Relaxed point defects in Li3NbS4 (I41/amd)

Each is one defect in a periodic cell, named by the atoms that it adds and removes. Nearby atoms may have rearranged, and its site needn't be the most stable one. Unless it was free, the lattice is the bulk crystal's, which may come from another functional.

S in place of one Li atom (Li23Nb8S33, charge +2, atomic moments summing to 0.7 μB), loosely relaxed in r2SCAN+rVV10:
64
Lattice="0 0 -10.2722 -7.251 7.251 -5.1361 7.251 7.251 -5.1361" pbc="T T T"
S -1.77 10.74 -16.681
S 1.801 10.824 -16.672
Li -0.084 12.589 -16.688
Li -3.694 9.087 -16.643
Nb 0.09 9.308 -16.521
S -3.698 5.71 -14.158
Li 1.89 7.217 -14.221
S 0.019 8.972 -14.219
Li -1.684 10.861 -14.155
Li -1.581 7.086 -14.093
S 3.679 9.033 -14.136
Li 1.777 10.857 -14.084
S 0.014 12.777 -14.11
Nb -5.613 7.001 -13.877
Nb 5.159 7.288 -13.919
S -3.889 9.135 -13.926
Nb -0.001 12.524 -11.833
S -1.785 3.513 -11.581
Li -3.608 5.478 -11.599
Li 3.579 5.463 -11.601
S -5.552 7.234 -11.597
S 5.436 7.234 -11.622
Li 3.592 9.043 -11.568
S -1.769 11.008 -11.61
S 1.769 11.014 -11.567
S 1.757 3.528 -11.511
Li 0.023 5.31 -11.505
S -1.735 7.24 -11.518
S 1.707 7.282 -11.516
Li 0.009 9.207 -11.528
Li -3.508 9.01 -11.423
Nb -2.002 7.214 -9.232
Nb 2.034 7.346 -9.238
S -0.051 1.613 -9.102
Li -1.738 3.632 -9.066
S -0.083 12.677 -9.063
S -3.524 5.471 -9.027
S 3.571 5.582 -9.043
S -3.502 8.987 -8.955
S 3.539 9.106 -9.007
Li -1.812 10.802 -8.992
Li 1.814 10.898 -9.023
S 0.028 5.608 -8.923
Li -5.333 7.256 -8.914
Li 5.394 7.35 -8.943
S -0.024 8.931 -8.857
S 2.084 3.457 -8.551
S 1.66 7.249 -6.569
Li -0.058 1.809 -6.473
S -1.764 3.708 -6.512
S 1.788 3.694 -6.535
S -1.788 7.289 -6.456
Li 3.631 8.983 -6.453
Li -3.693 5.499 -6.433
Nb -0.289 5.466 -6.373
Li 3.687 5.567 -6.424
S 5.598 7.247 -6.307
S -5.595 7.277 -6.293
S 0.166 5.355 -4.102
Li -1.746 3.637 -3.886
S 3.73 5.452 -3.903
S 0.032 1.79 -3.834
Li 1.935 3.532 -3.66
Nb 0.005 2.038 -1.536

S in place of one Li atom (Li23Nb8S33, charge -2, atomic moments summing to 0.8 μB), loosely relaxed in r2SCAN+rVV10:
64
Lattice="0 0 -10.2722 -7.251 7.251 -5.1361 7.251 7.251 -5.1361" pbc="T T T"
Li 0.077 12.649 -16.756
S -1.734 10.829 -16.7
S 1.825 10.803 -16.672
Nb 0.036 9.305 -16.492
Li -1.94 7.171 -14.183
Li 1.853 7.281 -14.193
S 0.038 9.035 -14.196
Li -1.788 10.922 -14.162
S -3.784 5.563 -14.138
S -0.012 5.557 -14.09
S -3.46 9.016 -14.142
S 3.696 8.993 -14.123
Li 1.735 10.965 -14.138
Nb 5.049 7.09 -13.967
Nb -5.271 7.575 -14.014
S -0.034 12.788 -14.025
Li -3.662 5.518 -11.651
S 5.504 7.224 -11.692
Nb -0.052 12.425 -11.7
S 1.855 3.595 -11.636
S -5.469 7.226 -11.632
S -1.793 10.903 -11.604
S 1.781 10.982 -11.591
S -1.687 3.512 -11.506
Li 3.626 5.464 -11.527
S -1.724 7.269 -11.498
S 1.767 7.276 -11.511
Li -3.674 9.005 -11.53
Li 0.03 9.149 -11.494
Li 3.704 9.074 -11.537
Li 0.01 5.344 -11.414
S -0.221 1.313 -9.522
Nb 2.024 7.231 -9.212
Nb -1.973 7.251 -9.206
S -0.078 12.753 -9.139
Li -1.746 3.742 -8.951
S -3.511 5.495 -8.977
S 3.524 5.488 -9.013
Li -5.336 7.257 -9.041
Li 5.312 7.281 -8.958
S -3.486 9.036 -8.96
S 3.519 9.056 -8.99
Li -1.701 10.836 -9.001
Li 1.834 10.976 -8.984
S 0.015 5.681 -8.87
S 0.027 8.985 -8.889
S 0.773 2.576 -8.291
Li 3.663 5.518 -6.477
S -1.647 7.301 -6.502
S 1.705 7.304 -6.513
S -1.704 3.775 -6.408
S -5.535 7.266 -6.383
Li -3.589 9.016 -6.408
Li 3.699 9.068 -6.449
S 1.846 3.905 -6.277
Li -3.571 5.501 -6.329
S 5.497 7.17 -6.338
Li 0.017 1.752 -6.231
Nb 0.026 5.347 -6.111
S -0.032 1.741 -3.856
Li 1.711 3.6 -3.87
S 3.603 5.329 -3.856
Li -1.931 3.761 -3.813
Nb 0.177 2.07 -1.594

S in place of one Nb atom (Li24Nb7S33, charge -1), loosely relaxed in r2SCAN+rVV10:
64
Lattice="0 0 -10.2722 -7.251 7.251 -5.1361 7.251 7.251 -5.1361" pbc="T T T"
S -1.791 10.754 -16.658
S 1.793 10.755 -16.655
Li 0.002 12.635 -16.719
Nb 0.003 9.271 -16.5
Li -1.929 7.231 -14.203
Li 1.932 7.23 -14.204
S 0.002 8.959 -14.205
S -3.717 9.031 -14.115
S 3.721 9.029 -14.118
Li -1.745 10.864 -14.086
Li 1.749 10.862 -14.082
S -3.728 5.456 -14.045
S 3.729 5.455 -14.043
Nb -5.26 7.277 -13.99
Nb 5.262 7.275 -13.985
S 0.001 12.761 -14.022
S -1.634 3.497 -11.659
S 1.635 3.498 -11.657
Nb -0.002 12.526 -11.712
Li -3.756 5.641 -11.553
Li 3.758 5.638 -11.551
S -5.53 7.277 -11.612
S 5.531 7.275 -11.61
S -1.761 10.923 -11.555
S 1.761 10.927 -11.551
Li 0.001 5.436 -11.496
S -1.754 7.265 -11.488
S 1.756 7.265 -11.489
Li -3.662 9.026 -11.538
Li 3.658 9.029 -11.541
Li 0.002 9.162 -11.49
Nb -2.031 7.229 -9.193
Nb 2.034 7.231 -9.194
Li -1.702 3.572 -9.077
Li 1.703 3.573 -9.076
S 0 1.618 -8.999
S -3.514 5.44 -9.031
S 3.516 5.439 -9.028
S -3.517 9.009 -8.956
S 3.52 9.008 -8.96
Li -1.745 10.875 -8.993
Li 1.747 10.877 -8.992
S 0 12.764 -9.05
S 0.001 5.577 -8.905
Li -5.401 7.278 -8.905
Li 5.403 7.279 -8.902
S 0.001 8.917 -8.875
Li 0.002 1.875 -6.628
S -1.767 3.728 -6.462
S 1.769 3.729 -6.464
S -1.678 7.231 -6.529
S 1.681 7.23 -6.529
Li -3.681 5.449 -6.359
Li 3.682 5.448 -6.359
Li -3.728 8.995 -6.41
Li 3.731 8.993 -6.412
S -5.495 7.132 -6.258
S 5.497 7.128 -6.257
Nb -0.001 5.222 -6.201
Li -1.843 3.675 -3.914
Li 1.844 3.672 -3.915
S 0 5.508 -3.92
S 0.002 1.852 -3.678
S 0.002 2.237 -1.648

Li in place of one S atom (Li25Nb8S31, charge +1), loosely relaxed in r2SCAN+rVV10:
64
Lattice="0 0 -10.2722 -7.251 7.251 -5.1361 7.251 7.251 -5.1361" pbc="T T T"
S 0.001 12.878 -19.39
S -1.77 10.761 -16.665
S 1.77 10.763 -16.663
Li -0.001 12.58 -16.726
Nb 0 9.247 -16.469
Li -1.831 7.207 -14.196
Li 1.831 7.205 -14.197
S 0 8.977 -14.171
S -3.651 8.914 -14.141
S 3.654 8.908 -14.142
Li -1.693 10.909 -14.126
Li 1.692 10.908 -14.123
Nb -5.138 7.103 -13.969
Nb 5.139 7.102 -13.968
S -0.001 12.804 -14.04
Nb -0.003 12.435 -11.755
S -5.533 7.235 -11.686
S 5.529 7.233 -11.687
Li -3.69 9.021 -11.578
Li 3.687 9.024 -11.578
S -1.794 10.967 -11.566
S 1.792 10.972 -11.562
Li 0.001 5.31 -11.475
Li -3.662 5.463 -11.508
Li 3.659 5.458 -11.51
S -1.756 7.244 -11.53
S 1.758 7.246 -11.532
Li 0.002 9.162 -11.519
S -1.744 3.472 -11.366
S 1.745 3.474 -11.371
Nb -1.989 7.304 -9.247
Nb 1.992 7.303 -9.249
Li -2.424 3.667 -9.043
Li 2.421 3.67 -9.047
S -3.632 5.611 -9.009
S 3.633 5.61 -9.008
S -3.523 9.064 -8.984
S 3.525 9.066 -8.984
Li -1.73 10.853 -8.965
Li 1.73 10.854 -8.963
S 0.001 5.632 -8.933
Li -5.359 7.306 -8.947
Li 5.359 7.307 -8.946
S -0.001 8.951 -8.874
Li -0.001 3.299 -8.391
S -1.702 3.661 -6.654
S 1.701 3.663 -6.656
Li -3.548 5.415 -6.487
Li 3.547 5.418 -6.485
S -1.683 7.235 -6.528
S 1.684 7.237 -6.525
Li -3.627 8.986 -6.43
Li 3.626 8.988 -6.431
Li -0.002 1.75 -6.18
Nb 0.001 5.317 -6.246
S -5.623 7.257 -6.23
S 5.624 7.261 -6.23
Li -1.822 3.542 -3.94
Li 1.826 3.541 -3.937
S 0.001 5.374 -3.935
S 3.668 5.357 -3.851
S 0.001 1.778 -3.757
S -3.665 5.357 -3.848
Nb 0.001 1.981 -1.47

Li in place of one S atom (Li25Nb8S31, charge +3), loosely relaxed in r2SCAN+rVV10:
64
Lattice="0 0 -10.2722 -7.251 7.251 -5.1361 7.251 7.251 -5.1361" pbc="T T T"
Li 3.538 9.118 -16.663
S 1.786 10.807 -16.654
Li -0.005 12.575 -16.696
S -1.721 10.731 -16.622
Nb 0.092 9.22 -16.447
Li 1.893 7.241 -14.183
S -3.818 9.049 -14.226
S 0.021 8.971 -14.164
Li -1.903 7.282 -14.149
S 3.736 9.011 -14.107
Li -1.785 10.868 -14.114
Li 1.755 10.889 -14.128
S -0.027 12.747 -14.026
S 3.706 5.469 -13.94
Nb -5.227 7.2 -13.894
Nb 5.243 7.284 -13.837
Li 3.526 3.633 -12.504
Nb 0.039 12.409 -11.746
S -5.511 7.264 -11.619
S 5.618 7.385 -11.586
Li -3.706 9.12 -11.589
S -1.813 10.997 -11.55
S 1.777 10.955 -11.557
S -1.581 3.55 -11.483
Li -3.645 5.48 -11.542
Li -0.155 5.634 -11.479
Li 3.688 6.056 -11.473
S -1.865 7.357 -11.472
S 1.685 7.36 -11.518
Li 3.625 9.135 -11.54
Li -0.07 9.171 -11.488
S 0.009 1.668 -9.163
S 3.441 5.458 -9.16
Nb -2.03 7.238 -9.175
Nb 1.965 7.325 -9.217
S -0.037 12.868 -9.126
Li -1.749 3.656 -8.97
S -3.538 5.489 -8.978
Li 5.32 7.203 -9.046
S 3.516 9.03 -8.958
Li -1.628 10.865 -9.042
Li 1.725 3.663 -8.911
S -0.041 5.621 -8.922
Li -5.384 7.239 -8.948
S -0.024 8.937 -8.861
Li 1.713 10.868 -8.944
S -3.58 9.053 -8.824
Li 3.485 5.361 -6.583
Li 0.049 1.953 -6.457
S 1.734 3.721 -6.528
S -1.624 7.194 -6.489
S 1.691 7.227 -6.517
S -1.77 3.703 -6.419
Li -3.579 5.422 -6.419
S 5.28 7.124 -6.353
S -5.656 7.286 -6.309
Li -3.504 8.515 -6.314
Nb -0.056 5.235 -6.167
Li 1.686 3.536 -4.226
S 0.042 5.417 -3.87
S -3.732 5.456 -3.867
Li -1.782 3.576 -3.792
S 0.052 1.752 -3.668
Nb -0.417 1.553 -1.405

Li in place of one Nb atom (Li25Nb7S32, charge -4), relaxed in r2SCAN+rVV10:
64
Lattice="0 0 -10.2722 -7.251 7.251 -5.1361 7.251 7.251 -5.1361" pbc="T T T"
Li 0.002 12.596 -16.751
Li -3.85 9.156 -16.684
Li 3.849 9.157 -16.685
S -1.772 10.768 -16.653
S 1.772 10.768 -16.649
Nb 0.001 9.274 -16.491
Li -1.928 7.201 -14.206
Li 1.929 7.201 -14.206
S 0.001 8.971 -14.182
S -3.717 9.006 -14.092
S 3.722 9.004 -14.094
Li -1.769 10.859 -14.069
Li 1.771 10.854 -14.066
S 0.002 12.744 -14.077
Nb 5.258 7.247 -13.917
Nb -5.255 7.25 -13.917
Nb 0.001 12.652 -11.777
S -1.845 3.649 -11.572
S 1.847 3.652 -11.569
Li -3.468 5.372 -11.626
Li 3.469 5.374 -11.625
S -5.437 7.141 -11.606
S 5.439 7.138 -11.606
S -1.741 10.948 -11.577
S 1.741 10.949 -11.573
Li 0.001 5.14 -11.527
S -1.73 7.299 -11.459
S 1.73 7.301 -11.459
Li -3.622 9.039 -11.517
Li 3.619 9.039 -11.52
Li 0 9.194 -11.475
Li -1.712 3.601 -9.213
Li 1.715 3.606 -9.21
Nb -2.054 7.266 -9.168
Nb 2.055 7.27 -9.167
S 0 1.581 -8.963
S -3.555 5.521 -8.984
S 3.556 5.522 -8.983
S -3.511 9.07 -8.961
S 3.515 9.07 -8.964
Li -1.749 10.883 -9.04
Li 1.751 10.884 -9.036
S 0.001 12.761 -9.045
S 0.002 5.638 -8.889
Li -5.498 7.431 -8.904
Li 5.501 7.431 -8.905
S 0.001 8.972 -8.852
S -1.781 3.752 -6.521
S 1.784 3.754 -6.523
S -1.685 7.26 -6.522
S 1.689 7.259 -6.523
Li 0.002 1.809 -6.357
Li -3.731 5.465 -6.4
Li 3.732 5.464 -6.401
Nb 0 5.199 -6.255
S -5.534 7.17 -6.292
S 5.537 7.169 -6.291
S 0.002 1.758 -3.97
S 0.001 5.543 -3.964
S -3.743 5.453 -3.897
S 3.743 5.453 -3.896
Li -1.604 3.496 -3.683
Li 1.61 3.495 -3.681
Li 0.001 2.065 -1.524

Li in place of one Nb atom (Li25Nb7S32, charge -3, atomic moments summing to 0.6 μB), relaxed in r2SCAN+rVV10:
64
Lattice="0 0 -10.2722 -7.251 7.251 -5.1361 7.251 7.251 -5.1361" pbc="T T T"
Li 0.002 12.591 -16.759
Li -3.924 9.119 -16.681
Li 3.926 9.116 -16.681
S -1.796 10.764 -16.655
S 1.799 10.765 -16.651
Nb 0.002 9.278 -16.515
Li -1.937 7.233 -14.221
Li 1.938 7.232 -14.221
S 0.002 8.974 -14.205
S -3.746 9.013 -14.114
S 3.749 9.012 -14.114
Li -1.774 10.836 -14.08
Li 1.777 10.834 -14.077
S 0.001 12.727 -14.081
Nb -5.265 7.235 -13.904
Nb 5.267 7.234 -13.904
Nb 0.002 12.604 -11.789
S -1.653 3.653 -11.563
S 1.653 3.655 -11.564
Li -3.423 5.429 -11.624
Li 3.426 5.433 -11.623
S -5.432 7.138 -11.6
S 5.436 7.135 -11.6
S -1.751 10.946 -11.574
S 1.752 10.946 -11.57
Li 0 5.42 -11.504
S -1.744 7.344 -11.458
S 1.745 7.346 -11.459
Li -3.637 9.07 -11.523
Li 3.638 9.069 -11.524
Li 0 9.202 -11.489
Li -1.662 3.591 -9.154
Li 1.661 3.591 -9.155
Nb -2.063 7.275 -9.155
Nb 2.065 7.276 -9.155
S 0 1.57 -8.952
S -3.53 5.498 -9.016
S 3.53 5.497 -9.016
Li -1.755 10.881 -9.028
Li 1.757 10.882 -9.024
S 0.001 12.758 -9.05
S 0.001 5.654 -8.886
Li -5.504 7.389 -8.91
Li 5.508 7.389 -8.909
S 0.001 8.974 -8.859
S -3.538 9.064 -8.94
S 3.541 9.063 -8.942
S -1.779 3.757 -6.507
S 1.78 3.76 -6.51
S -1.688 7.269 -6.53
S 1.69 7.269 -6.53
Li 0.003 1.813 -6.354
Li -3.717 5.458 -6.395
Li 3.718 5.456 -6.395
Nb -0.001 5.218 -6.251
S -5.527 7.143 -6.294
S 5.528 7.141 -6.293
S 0.002 1.746 -3.963
S 0.001 5.565 -3.962
S -3.723 5.448 -3.872
S 3.723 5.448 -3.871
Li -1.593 3.523 -3.738
Li 1.598 3.523 -3.741
Li -0.003 1.775 -1.527

Nb in place of one S atom (Li24Nb9S31, charge +1), loosely relaxed in r2SCAN+rVV10:
64
Lattice="0 0 -10.2722 -7.251 7.251 -5.1361 7.251 7.251 -5.1361" pbc="T T T"
S -1.753 10.883 -16.751
Li 0.003 12.68 -16.774
Li -3.557 9.122 -16.697
Li 3.56 9.124 -16.702
S 1.757 10.883 -16.748
Nb 0 9.34 -16.603
S 0.001 9.072 -14.292
Li -1.625 7.278 -14.216
Li 1.624 7.276 -14.213
Li -1.654 10.999 -14.186
Li 1.654 11.001 -14.186
Nb -4.592 7.208 -14.112
Nb 4.586 7.207 -14.118
S -3.413 9.149 -14.145
S 3.411 9.15 -14.148
S 0 12.882 -13.955
S -5.675 7.512 -12.062
S 5.677 7.511 -12.067
Li -0.001 9.096 -11.564
S -1.808 10.893 -11.634
S 1.809 10.892 -11.634
Nb -0.001 12.315 -11.647
Nb 0.006 2.151 -11.533
Li -3.545 5.381 -11.507
Li 0 5.397 -11.452
Li 3.551 5.383 -11.506
S -1.78 7.265 -11.495
S 1.782 7.266 -11.495
Li -3.633 9.096 -11.53
Li 3.634 9.094 -11.528
S -1.792 3.577 -11.379
S 1.794 3.578 -11.384
Nb -2.048 7.281 -9.191
Nb 2.049 7.277 -9.192
S 0.006 12.545 -9.195
Nb -0.002 0.46 -9.057
Li -1.839 10.894 -9.071
Li 1.846 10.894 -9.067
S -3.621 5.556 -8.994
S 3.622 5.552 -8.99
S -3.562 9.047 -8.956
S 3.566 9.044 -8.958
Li -1.991 3.728 -8.945
Li 1.995 3.718 -8.949
S 0 5.616 -8.912
S 0.001 8.944 -8.921
Li -5.406 7.321 -8.831
Li 5.407 7.321 -8.814
S -1.686 7.271 -6.55
S -1.752 3.718 -6.498
S 1.749 3.716 -6.503
S 1.687 7.269 -6.549
Li -3.567 5.414 -6.44
Li 3.565 5.41 -6.438
Nb 0 5.263 -6.266
Li -0.002 2.036 -6.032
S -5.62 7.295 -6.046
S 5.623 7.299 -6.048
S 0 5.458 -3.952
Li -1.666 3.506 -3.798
Li 1.665 3.507 -3.801
S -3.395 5.275 -3.832
S 3.4 5.273 -3.831
S 0.001 1.702 -3.642

Nb in place of one S atom (Li24Nb9S31, charge +3, atomic moments summing to 1.5 μB), loosely relaxed in r2SCAN+rVV10:
64
Lattice="0 0 -10.2722 -7.251 7.251 -5.1361 7.251 7.251 -5.1361" pbc="T T T"
S 0.131 13.133 -19.355
Li 3.457 9.087 -16.703
S 1.674 10.793 -16.691
S -1.863 10.782 -16.601
Li -0.082 12.568 -16.604
Nb -0.091 9.259 -16.441
Li -1.787 7.201 -14.178
Li 1.857 7.282 -14.181
Li 1.772 10.876 -14.176
S 3.739 5.488 -14.109
S -4.231 8.916 -14.119
S -0.041 9 -14.142
S 3.745 9.107 -14.138
S -0.023 12.725 -14.061
Li -1.76 10.921 -14.024
Nb 5.133 7.297 -13.897
Nb -5.012 6.809 -13.447
Nb 0.165 12.432 -11.807
S -2.059 3.783 -11.576
S 5.563 7.34 -11.647
Li 3.654 9.038 -11.55
S 1.804 10.856 -11.584
Li 3.704 5.558 -11.518
S 1.751 7.243 -11.5
S -1.857 7.354 -11.478
Li -0.062 9.163 -11.458
Li -0.093 5.509 -11.443
Li -3.631 9.175 -11.394
S -1.752 11.129 -11.439
S -5.489 7.181 -11.289
S 1.424 3.224 -11.228
Li -3.635 5.498 -11.222
Nb 0.742 1.029 -10.079
Nb 2.011 7.265 -9.211
Nb -2.014 7.357 -9.155
Li 5.36 7.245 -9.093
Li -1.875 3.842 -9.042
S 3.589 5.521 -8.993
S 3.546 9.012 -8.973
Li 1.803 10.76 -8.955
Li 1.824 3.964 -8.873
S -3.515 5.574 -8.874
S -0.003 5.638 -8.9
Li -5.37 7.29 -8.887
S -0.004 8.96 -8.853
S -3.556 9.092 -8.875
Li -1.776 10.832 -8.917
S -1.664 3.733 -6.6
Li 0.06 1.951 -6.456
S 1.807 3.728 -6.452
S -5.347 7.003 -6.523
S -1.673 7.252 -6.466
S 1.694 7.263 -6.503
Li -3.522 5.363 -6.365
Li 3.57 5.503 -6.422
Li -3.582 8.945 -6.375
Nb 0.068 5.289 -6.2
S 5.808 7.483 -6.188
Li -1.835 3.596 -4.23
S -0.029 1.8 -4.074
Li 1.859 3.632 -3.943
S 0.026 5.421 -3.883
S -3.493 5.257 -3.79
Nb -0.503 2.297 -1.918

Nb in place of one S atom (Li24Nb9S31, charge +5), loosely relaxed in r2SCAN+rVV10:
64
Lattice="0 0 -10.2722 -7.251 7.251 -5.1361 7.251 7.251 -5.1361" pbc="T T T"
S 0.183 13.332 -19.37
S 1.67 10.801 -16.657
S -1.824 10.807 -16.599
Li -0.066 12.546 -16.51
Nb -0.078 9.241 -16.4
Nb -6.246 8.167 -15.484
Li -1.716 7.166 -14.177
Li 1.765 7.278 -14.177
S -4.226 8.908 -14.17
S 3.733 9.041 -14.173
S 3.641 5.431 -14.078
S -0.058 9.029 -14.105
Li 1.766 10.901 -14.127
Li -1.783 10.961 -14.055
S -0.035 12.804 -13.968
Nb 5.028 7.182 -13.927
Nb -4.916 6.815 -13.412
S 5.553 7.291 -11.719
Nb 0.075 12.44 -11.73
Li 3.643 9.041 -11.565
S -2.072 3.799 -11.526
Li 3.662 5.494 -11.465
Li -0.125 5.574 -11.451
S 1.745 7.257 -11.515
S -1.923 7.35 -11.506
S 1.77 10.939 -11.508
Li -0.064 9.143 -11.439
Li -3.65 9.193 -11.354
S -1.783 11.153 -11.405
S 1.467 3.194 -11.284
S -5.533 7.203 -11.305
Li -3.726 5.414 -11.178
Li 5.289 7.242 -9.157
Nb -2 7.337 -9.191
Nb 1.985 7.269 -9.233
Li -1.878 3.839 -9.037
S 3.56 5.516 -8.99
Li -5.339 7.331 -8.995
S 3.544 9.001 -8.975
Li 1.781 3.969 -8.891
S -3.513 5.569 -8.868
S -0.018 5.642 -8.914
S -3.557 9.07 -8.878
Li 1.812 10.711 -8.898
Li -1.784 10.755 -8.857
S -0.008 8.945 -8.847
S -5.133 6.971 -6.669
S -1.635 3.685 -6.643
Li 0.058 1.958 -6.471
S 1.796 3.716 -6.476
Li 3.48 5.487 -6.477
S -1.673 7.237 -6.457
S 1.674 7.253 -6.488
Li 3.418 9.109 -6.463
Li -3.376 5.286 -6.376
Li -3.439 9.012 -6.42
Nb 0.061 5.284 -6.196
S 5.944 7.625 -6.098
Li -1.909 3.519 -4.321
S -0.087 1.766 -4.106
Li 1.84 3.556 -4.01
S 0.002 5.33 -3.88
S -3.477 5.23 -3.776
Nb -0.499 2.414 -2.004

Nb in place of one S atom (Li24Nb9S31, charge +7), relaxed in r2SCAN+rVV10:
64
Lattice="0 0 -10.2722 -7.251 7.251 -5.1361 7.251 7.251 -5.1361" pbc="T T T"
S 0.002 12.672 -19.1
S -1.764 10.736 -16.579
S 1.768 10.738 -16.577
Li 0.002 12.501 -16.607
Nb 0.002 9.248 -16.383
Nb -5.079 7.156 -14.115
Nb 5.086 7.155 -14.117
S -3.643 8.91 -14.089
S 3.65 8.909 -14.089
S 0.004 8.963 -14.096
Li -1.852 10.662 -14.094
Li 1.858 10.66 -14.094
S -3.713 5.365 -14.05
S 3.717 5.365 -14.046
Li -1.807 7.166 -14.048
Li 1.813 7.166 -14.047
S -1.772 3.402 -11.551
S -5.535 7.263 -11.641
S 5.538 7.258 -11.641
S -1.742 10.961 -11.567
S 1.745 10.966 -11.571
S 1.778 3.407 -11.546
S -1.77 7.184 -11.471
S 1.776 7.186 -11.472
Li 0.003 9.084 -11.466
Li 0.002 5.307 -11.418
Li -3.628 5.386 -11.424
Li 3.634 5.385 -11.419
Li -3.554 9.022 -11.434
Li 3.56 9.024 -11.436
Nb 0.007 2.004 -11.321
Nb 0.001 12.379 -11.098
Nb -1.987 7.203 -9.206
Nb 1.993 7.207 -9.208
Li -2.229 3.624 -9.118
Li 2.235 3.627 -9.11
S 0.002 1.452 -8.981
Li -5.142 7.263 -8.964
Li 5.148 7.264 -8.958
S -3.601 5.474 -8.941
S 3.605 5.477 -8.934
S 0.004 5.568 -8.864
S -3.481 8.979 -8.912
S 3.488 8.982 -8.915
Li -1.75 10.681 -8.885
Li 1.756 10.683 -8.885
S 0.004 8.8 -8.739
Li 0.002 3.516 -8.072
Li -3.644 5.361 -6.451
S -1.617 3.474 -6.424
S 1.622 3.474 -6.424
Li 3.65 5.361 -6.446
S -1.728 7.116 -6.396
S 1.734 7.118 -6.395
Li -3.567 8.968 -6.429
Li 3.572 8.97 -6.431
S -5.622 7.128 -6.311
S 5.627 7.127 -6.313
Nb 0.005 5.54 -6.042
Nb 0.001 1.644 -5.942
Li -1.931 3.542 -3.855
Li 1.938 3.537 -3.855
S 0.004 5.348 -3.791
S 0.004 1.48 -3.683

Nb in place of one S atom (Li24Nb9S31, charge -1, atomic moments summing to 1.6 μB), loosely relaxed in r2SCAN+rVV10:
64
Lattice="0 0 -10.2722 -7.251 7.251 -5.1361 7.251 7.251 -5.1361" pbc="T T T"
Li 3.578 9.12 -16.725
S 1.681 10.856 -16.673
Li -0.064 12.684 -16.683
Li -3.703 9.05 -16.581
Nb -0.064 9.299 -16.581
S -1.859 10.795 -16.64
S -0.015 8.904 -14.272
Nb -5.583 6.988 -14.225
Li -1.96 7.142 -14.172
Li 1.843 7.142 -14.221
Li -1.462 10.85 -14.164
Li 1.691 10.837 -14.171
S -3.845 8.837 -14.076
S 3.603 8.963 -14.145
S -0.002 12.805 -14.081
Nb 5.177 7.244 -14.011
S -5.792 7.518 -11.83
Nb 0.029 12.43 -11.773
S 5.43 7.214 -11.695
S -1.777 10.92 -11.711
Li -3.541 5.382 -11.647
Li 3.581 5.551 -11.622
Li -3.687 8.96 -11.564
Li 3.634 8.971 -11.637
Li -0.051 9.112 -11.573
S 1.794 10.933 -11.642
S -1.826 7.266 -11.497
S 1.692 7.269 -11.537
S -1.83 3.491 -11.415
Li -0.096 5.278 -11.424
Nb -0.097 1.797 -11.109
S 1.562 3.472 -10.677
Nb -2.093 7.256 -9.18
Nb 2.031 7.394 -9.236
Li -2.138 3.662 -9.122
S 3.781 5.867 -9.064
Li -5.49 7.401 -9.057
S 3.504 9.205 -9.066
Li -1.894 10.836 -9.092
S -0.168 12.635 -9.137
S -3.652 5.536 -8.993
S -0.01 5.803 -8.976
Li 1.777 10.944 -8.983
Li 3.02 3.825 -8.852
S -0.06 9.045 -8.896
S -3.582 9.061 -8.941
Li 5.529 7.543 -8.77
Nb 0.893 2.214 -8.477
S -1.124 3.275 -7.044
S 1.985 3.833 -6.706
S -1.74 7.228 -6.554
S 1.701 7.342 -6.61
Nb 0.09 5.334 -6.399
Li -3.667 5.546 -6.359
Li 3.681 5.536 -6.398
S -5.633 7.196 -6.401
S 5.506 7.178 -6.288
Li -0.247 1.572 -5.688
Li 1.786 3.578 -4.152
S -0.029 5.377 -4.069
S -3.697 5.411 -3.881
S 3.654 5.408 -3.877
Li -1.75 3.581 -3.579
S 0.109 1.924 -3.446

Nb in place of one S atom (Li24Nb9S31, charge -3), loosely relaxed in r2SCAN+rVV10:
64
Lattice="0 0 -10.2722 -7.251 7.251 -5.1361 7.251 7.251 -5.1361" pbc="T T T"
S 0.001 12.888 -19.371
Li 0.003 12.535 -16.731
Li -3.585 9.201 -16.563
Li 3.593 9.203 -16.565
S -1.68 10.704 -16.641
S 1.685 10.703 -16.639
Nb 0.001 8.8 -16.473
Li -1.943 7.016 -14.191
Li 1.948 7.016 -14.191
S 0.002 8.784 -14.161
Li -1.599 10.743 -14.201
Li 1.606 10.739 -14.2
S -3.811 5.494 -14.132
S 3.815 5.495 -14.129
S -3.527 8.832 -14.094
S 3.531 8.831 -14.098
S 0.002 12.773 -14.05
Nb -5.549 7.497 -13.928
Nb 5.556 7.502 -13.927
Nb 0.003 12.487 -11.761
Li -3.876 5.412 -11.666
Li 3.883 5.412 -11.665
S -5.537 7.299 -11.598
S 5.542 7.298 -11.597
Li -3.744 9.075 -11.634
Li 3.744 9.071 -11.637
S -1.739 10.936 -11.58
S 1.744 10.935 -11.576
Li 0.002 5.353 -11.544
S -1.79 7.256 -11.55
S 1.793 7.257 -11.549
Li 0.001 9.131 -11.496
Nb 0.002 1.63 -11.364
S -1.652 3.512 -11.113
S 1.657 3.511 -11.112
Nb -2.089 7.342 -9.281
Nb 2.094 7.342 -9.28
Nb 0 2.996 -9.12
Li -2.766 3.624 -9.044
Li 2.768 3.625 -9.042
S -3.719 5.683 -9.013
S 0.002 5.718 -9.024
S 3.722 5.683 -9.008
Li -5.502 7.453 -9.002
Li 5.504 7.451 -9.002
S -3.536 9.148 -8.998
S 3.54 9.147 -9.001
S 0.002 8.876 -8.898
Li -1.817 10.992 -8.831
Li 1.818 10.992 -8.829
S -1.588 3.583 -7.025
S 1.587 3.582 -7.027
S -1.853 7.196 -6.582
S 1.854 7.196 -6.582
Nb 0.001 5.519 -6.436
Li -3.593 5.307 -6.34
Li 3.59 5.302 -6.332
S -5.492 7.181 -6.296
S 5.497 7.181 -6.293
Li 0.001 1.832 -6.124
S 0.004 5.295 -4.102
S 0 1.897 -3.652
Li -1.793 3.578 -3.513
Li 1.793 3.572 -3.483
